Relaxed crystal structures

Cr2RuS5 (P63/mmc), relaxed in r2SCAN+rVV10:
{"group": "P6_3/mmc", "cell": {"a": 3.391, "c": 29.025}, "sites": [["Cr", "4f", "1/3", "2/3", 0.6967], ["Ru", "2a", 0, 0, 0], ["S", "2c", "1/3", "2/3", 0.25], ["S", "4e", 0, 0, 0.1538], ["S", "4f", "1/3", "2/3", 0.5475]]}

Cr2RuS5 (C2/c), relaxed in r2SCAN+rVV10:
{"group": "C2/c", "cell": {"a": 14.368, "b": 5.857, "c": 5.919, "beta": 86.27}, "sites": [["Cr", "8f", 0.0567, 0.2609, 0.0412], ["Ru", "4d", 0.25, 0.25, 0.5], ["S", "8f", 0.1012, 0.3831, 0.3964], ["S", "4e", 0, 0.942, 0.25], ["S", "8f", 0.2087, 0.8657, 0.3935]]}

Cr2RuS5 (C2/c), relaxed in r2SCAN+rVV10:
{"group": "C2/c", "cell": {"a": 10.836, "b": 6.028, "c": 8.447, "beta": 108.01}, "sites": [["Cr", "8f", 0.1131, 0.4967, 0.2016], ["Ru", "4a", 0, 0, 0], ["S", "4e", 0, 0.8238, 0.25], ["S", "8f", 0.9032, 0.3319, 0.052], ["S", "8f", 0.2006, 0.8271, 0.6283]]}

Cr2RuS5 (Cc), relaxed in r2SCAN+rVV10:
{"group": "Cc", "cell": {"a": 14.43, "b": 5.956, "c": 6.075, "beta": 86.41}, "sites": [["Cr", "4a", 0.06, 0.2564, 0.0412], ["Ru", "4a", 0.9438, 0.2515, 0.4581], ["Cr", "4a", 0.2541, 0.2495, 0.4904], ["S", "4a", 0.1033, 0.3872, 0.3878], ["S", "4a", 0.9041, 0.3904, 0.1083], ["S", "4a", 0.0041, 0.9407, 0.2494], ["S", "4a", 0.2083, 0.8602, 0.3986], ["S", "4a", 0.7999, 0.8565, 0.0736]]}

Cr2RuS5 (P-1), relaxed in r2SCAN+rVV10:
{"group": "P-1", "cell": {"a": 8.661, "b": 5.812, "c": 5.709, "alpha": 89.6, "beta": 103.06, "gamma": 70.37}, "sites": [["Cr", "1c", 0, 0.5, 0], ["Cr", "1g", 0, 0.5, 0.5], ["Cr", "2i", 0.1921, 0.8935, 0.5568], ["Ru", "1f", 0.5, 0, 0.5], ["Ru", "1e", 0.5, 0.5, 0], ["S", "2i", -0.0086, 0.8342, 0.2477], ["S", "2i", 0.2047, 0.2244, 0.3282], ["S", "2i", 0.2079, 0.5657, 0.8225], ["S", "2i", 0.4317, 0.653, 0.365], ["S", "2i", 0.4438, 0.9036, 0.8579]]}

Cr2RuS5 (P-1), relaxed in r2SCAN+rVV10:
{"group": "P-1", "cell": {"a": 39.885, "b": 5.721, "c": 5.627, "alpha": 89.98, "beta": 92.58, "gamma": 85.7}, "sites": [["Cr", "1c", 0, 0.5, 0], ["Cr", "1g", 0, 0.5, 0.5], ["Cr", "2i", 0.0436, 0.9772, 0.5139], ["Cr", "2i", 0.0864, 0.4548, 0.5276], ["Cr", "2i", 0.1291, 0.9324, 0.5413], ["Cr", "2i", 0.129, 0.9323, 0.041], ["Cr", "2i", 0.173, 0.4091, 0.5551], ["Cr", "2i", 0.2139, 0.8885, 0.5681], ["Cr", "2i", 0.26, 0.3627, 0.581], ["Cr", "2i", 0.2593, 0.3677, 0.0786], ["Cr", "2i", 0.2957, 0.8443, 0.5864], ["Ru", "2i", 0.3606, 0.0707, 0.4586], ["Ru", "2i", 0.3595, 0.5702, 0.9623], ["Ru", "2i", 0.4296, 0.5372, 0.4781], ["Ru", "2i", 0.4292, 0.0372, 0.9773], ["Ru", "1f", 0.5, 0, 0.5], ["Ru", "1e", 0.5, 0.5, 0], ["S", "2i", 0, 0.8392, 0.2553], ["S", "2i", 0.0431, 0.3152, 0.268], ["S", "2i", 0.0431, 0.6396, 0.7595], ["S", "2i", 0.0863, 0.7903, 0.281], ["S", "2i", 0.0863, 0.1195, 0.7742], ["S", "2i", 0.1295, 0.2692, 0.2963], ["S", "2i", 0.1295, 0.5951, 0.7864], ["S", "2i", 0.1717, 0.745, 0.3072], ["S", "2i", 0.1718, 0.0751, 0.8024], ["S", "2i", 0.2162, 0.2229, 0.326], ["S", "2i", 0.2162, 0.5517, 0.8116], ["S", "2i", 0.2559, 0.6999, 0.331], ["S", "2i", 0.2565, 0.0299, 0.8274], ["S", "2i", 0.3011, 0.1776, 0.3458], ["S", "2i", 0.3012, 0.5126, 0.8477], ["S", "2i", 0.3446, 0.6962, 0.3445], ["S", "2i", 0.3448, 0.9599, 0.8339], ["S", "2i", 0.3747, 0.4512, 0.5767], ["S", "2i", 0.3743, 0.1816, 0.0765], ["S", "2i", 0.414, 0.9327, 0.584], ["S", "2i", 0.4135, 0.6572, 0.0846], ["S", "2i", 0.4454, 0.1423, 0.3704], ["S", "2i", 0.4453, 0.4153, 0.8708], ["S", "2i", 0.4842, 0.6214, 0.3829], ["S", "2i", 0.4841, 0.8954, 0.8832]]}

Cr2RuS5 (Cm), relaxed in r2SCAN+rVV10:
{"group": "Cm", "cell": {"a": 5.761, "b": 80.34, "c": 5.612, "beta": 90.38}, "sites": [["Cr", "2a", 0, 0, 0], ["Cr", "2a", 0, 0, 0.5], ["Cr", "4b", 0.5, 0.0212, 0.5], ["Cr", "4b", 0, 0.043, 0.5], ["Cr", "4b", 0.5, 0.0632, 0.5001], ["Cr", "4b", 0.5, 0.0634, 0], ["Cr", "4b", 0, 0.0854, 0.5001], ["Cr", "4b", 0.4993, 0.1054, 0.5004], ["Cr", "4b", -0.0007, 0.1273, 0.5007], ["Cr", "4b", -0.0022, 0.1269, -0.0006], ["Cr", "4b", 0.4895, 0.1506, 0.4925], ["Ru", "4b", 1.0302, 0.1668, 0.4955], ["Ru", "4b", 0.2528, 0.198, 0.3477], ["Ru", "4b", 0.7531, 0.1981, 0.85], ["Ru", "4b", 0.7556, 0.2326, 0.3467], ["Ru", "4b", 0.255, 0.2324, 0.8467], ["S", "2a", 0.3371, 0, 0.2544], ["S", "2a", 0.663, 0, 0.7457], ["S", "4b", 0.8346, 0.0213, 0.255], ["S", "4b", 0.1654, 0.0213, 0.7451], ["S", "4b", 0.3323, 0.0422, 0.2521], ["S", "4b", 0.6677, 0.0422, 0.7481], ["S", "4b", 0.8348, 0.0641, 0.2548], ["S", "4b", 0.1651, 0.064, 0.7453], ["S", "4b", 0.3325, 0.0845, 0.2537], ["S", "4b", 0.6674, 0.0845, 0.7466], ["S", "4b", 0.8313, 0.1062, 0.2537], ["S", "4b", 0.168, 0.1061, 0.7477], ["S", "4b", 0.3339, 0.1274, 0.2596], ["S", "4b", 0.6645, 0.1276, 0.7367], ["S", "4b", 0.8299, 0.1481, 0.249], ["S", "4b", 0.1824, 0.1478, 0.7559], ["S", "4b", 0.34, 0.1698, 0.2292], ["S", "4b", 0.6938, 0.1696, 0.7305], ["S", "4b", 0.8745, 0.1906, 0.2353], ["S", "4b", 0.1294, 0.1907, 0.7262], ["S", "4b", 0.6434, 0.2053, 0.4609], ["S", "4b", 0.374, 0.2052, 0.9606], ["S", "4b", 0.143, 0.225, 0.4574], ["S", "4b", 0.8676, 0.2248, 0.9594], ["S", "4b", 0.3687, 0.2404, 0.2351], ["S", "4b", 0.6416, 0.2404, 0.7353]]}

Cr2RuS5 (C2/c), relaxed in r2SCAN+rVV10:
{"group": "C2/c", "cell": {"a": 14.606, "b": 5.829, "c": 6.118, "beta": 98.86}, "sites": [["Cr", "8f", 0.0567, 0.2464, 0.0755], ["Ru", "4d", 0.25, 0.25, 0.5], ["S", "4e", 0, 0.5662, 0.25], ["S", "8f", 0.0966, 0.1038, 0.4366], ["S", "8f", 0.2142, 0.625, 0.6172]]}

Cr2RuS5 (P-1), relaxed in r2SCAN+rVV10:
{"group": "P-1", "cell": {"a": 8.76, "b": 5.848, "c": 6.381, "alpha": 89.86, "beta": 61.35, "gamma": 72.69}, "sites": [["Cr", "1a", 0, 0, 0], ["Cr", "1g", 0, 0.5, 0.5], ["Cr", "2i", 0.2198, 0.3776, 0.987], ["Ru", "2i", 0.4278, 0.8136, -0.0059], ["S", "2i", 0.9047, 0.3831, 0.2389], ["S", "2i", 0.1201, 0.7677, 0.2262], ["S", "2i", 0.2909, 0.1719, 0.2821], ["S", "2i", 0.5024, 0.5596, 0.242], ["S", "2i", 0.6979, 0.9847, 0.245]]}

Cr2RuS5 (C2/c), relaxed in r2SCAN+rVV10:
{"group": "C2/c", "cell": {"a": 72.087, "b": 5.826, "c": 6.137, "beta": 89.15}, "sites": [["Cr", "8f", 0.012, 0.2494, 0.0452], ["Cr", "8f", 0.0502, 0.2517, 0.3838], ["Cr", "8f", 0.0733, 0.7483, 0.4886], ["Cr", "8f", 0.112, 0.7505, 0.8203], ["Cr", "8f", 0.1349, 0.2451, 0.9259], ["Ru", "8f", 0.1737, 0.2529, 0.2712], ["Ru", "8f", 0.2117, 0.2506, 0.6359], ["Ru", "4c", 0.25, 0.25, 0], ["S", "4e", 0, 0.56, 0.25], ["S", "8f", 0.0193, 0.1017, 0.3904], ["S", "8f", 0.0424, 0.6013, 0.54], ["S", "8f", 0.0617, 0.066, 0.686], ["S", "8f", 0.0813, 0.6011, 0.8317], ["S", "8f", 0.1039, 0.1006, 0.9771], ["S", "8f", 0.1239, 0.5663, 0.1218], ["S", "8f", 0.1427, 0.1038, 0.27], ["S", "8f", 0.1664, 0.6254, 0.4022], ["S", "8f", 0.1808, 0.8687, 0.1425], ["S", "8f", 0.2044, 0.6309, 0.7653], ["S", "8f", 0.2189, 0.8694, 0.507], ["S", "8f", 0.2428, 0.6305, 0.1286]]}

Cr2RuS5 (P-1), relaxed in r2SCAN+rVV10:
{"group": "P-1", "cell": {"a": 36.241, "b": 5.784, "c": 6.135, "alpha": 90.16, "beta": 89.95, "gamma": 85.56}, "sites": [["Cr", "2i", 0.0177, 0.2429, 0.0793], ["Cr", "2i", 0.0616, 0.7201, 0.2118], ["Cr", "2i", 0.1052, 0.1957, 0.345], ["Cr", "2i", 0.1408, 0.6788, 0.5034], ["Cr", "2i", 0.1861, 0.1634, 0.6358], ["Cr", "2i", 0.2277, 0.6294, 0.7823], ["Cr", "2i", 0.2676, 0.1034, 0.9229], ["Cr", "2i", 0.062, 0.2186, 0.7121], ["Cr", "2i", 0.1846, 0.6523, 0.1356], ["Cr", "2i", 0.2711, 0.6257, 0.406], ["Ru", "2i", 0.3475, 0.0724, 0.2566], ["Ru", "2i", 0.3476, 0.5714, 0.7591], ["Ru", "2i", 0.4233, 0.0378, 0.6303], ["Ru", "2i", 0.4235, 0.5372, 0.1295], ["Ru", "1d", 0.5, 0, 0], ["Ru", "1h", 0.5, 0.5, 0.5], ["S", "2i", 0.0001, 0.5916, 0.261], ["S", "2i", 0.0436, 0.0623, 0.3889], ["S", "2i", 0.0411, 0.8971, 0.8894], ["S", "2i", 0.0822, 0.5433, 0.5348], ["S", "2i", 0.0793, 0.3765, 0.0361], ["S", "2i", 0.1243, 0.0288, 0.6834], ["S", "2i", 0.1229, 0.8479, 0.1643], ["S", "2i", 0.1654, 0.4986, 0.8144], ["S", "2i", 0.1639, 0.334, 0.3145], ["S", "2i", 0.2067, 0.9821, 0.9594], ["S", "2i", 0.2049, 0.8134, 0.4577], ["S", "2i", 0.2452, 0.457, 0.104], ["S", "2i", 0.2469, 0.2904, 0.594], ["S", "2i", 0.2859, 0.9677, 0.262], ["S", "2i", 0.2867, 0.7542, 0.7526], ["S", "2i", 0.3329, 0.4557, 0.3867], ["S", "2i", 0.3321, 0.2057, 0.8896], ["S", "2i", 0.362, 0.6865, 0.1286], ["S", "2i", 0.3617, 0.9475, 0.6295], ["S", "2i", 0.4089, 0.4245, 0.7579], ["S", "2i", 0.409, 0.164, 0.2569], ["S", "2i", 0.4379, 0.6492, 0.5017], ["S", "2i", 0.438, 0.9118, 0.0017], ["S", "2i", 0.4857, 0.3879, 0.1271], ["S", "2i", 0.4856, 0.1261, 0.6273]]}

Cr2RuS5 (P21/c), relaxed in r2SCAN+rVV10:
{"group": "P2_1/c", "cell": {"a": 14.593, "b": 5.823, "c": 6.134, "beta": 98.91}, "sites": [["Cr", "4e", 0.0973, -0.0004, 0.205], ["Cr", "4e", 0.2112, 0.5048, 0.3567], ["Ru", "4e", 0.4058, 0.0022, 0.2794], ["S", "4e", 0.0562, 0.6498, 0.3455], ["S", "4e", 0.1565, 0.1835, 0.5305], ["S", "4e", 0.2507, 0.6464, 0.7168], ["S", "4e", 0.369, 0.1248, 0.8963], ["S", "4e", 0.4416, 0.6191, 0.1642]]}

Cr2RuS5 (Pmn21), relaxed in r2SCAN+rVV10:
{"group": "Pmn2_1", "cell": {"a": 3.502, "b": 51.266, "c": 5.736}, "sites": [["Cr", "2a", 0, 0.0227, 0.0159], ["Cr", "2a", 0, 0.083, 0.0276], ["Cr", "2a", 0, 0.1839, 1.0003], ["Cr", "2a", 0, 0.2441, 0.9901], ["Cr", "2a", 0, 0.9217, 0.9886], ["Cr", "2a", 0, 0.8615, 0.0004], ["Cr", "2a", 0, 0.7602, 0.0289], ["Cr", "2a", 0, 0.7017, 0.004], ["Ru", "2a", 0, 0.3442, 0.0247], ["Ru", "2a", 0, 0.4331, 0.0187], ["Ru", "2a", 0, 0.612, 0.0186], ["Ru", "2a", 0, 0.5224, 0.0184], ["S", "2a", 0, 0.0027, 0.6486], ["S", "2a", 0, 0.0529, 0.338], ["S", "2a", 0, 0.1063, 0.6619], ["S", "2a", 0, 0.1639, 0.3678], ["S", "2a", 0, 0.2142, 0.6788], ["S", "2a", 0, 0.2674, 0.3557], ["S", "2a", 0, 0.3255, 0.645], ["S", "2a", 0, 0.3614, 0.397], ["S", "2a", 0, 0.4157, 0.6377], ["S", "2a", 0, 0.4503, 0.3994], ["S", "2a", 0, 0.505, 0.6371], ["S", "2a", 0, 0.9451, 0.3543], ["S", "2a", 0, 0.8916, 0.6782], ["S", "2a", 0, 0.8414, 0.3677], ["S", "2a", 0, 0.7839, 0.6633], ["S", "2a", 0, 0.7305, 0.3379], ["S", "2a", 0, 0.6832, 0.6442], ["S", "2a", 0, 0.6291, 0.3999], ["S", "2a", 0, 0.5942, 0.6359], ["S", "2a", 0, 0.5396, 0.3995]]}
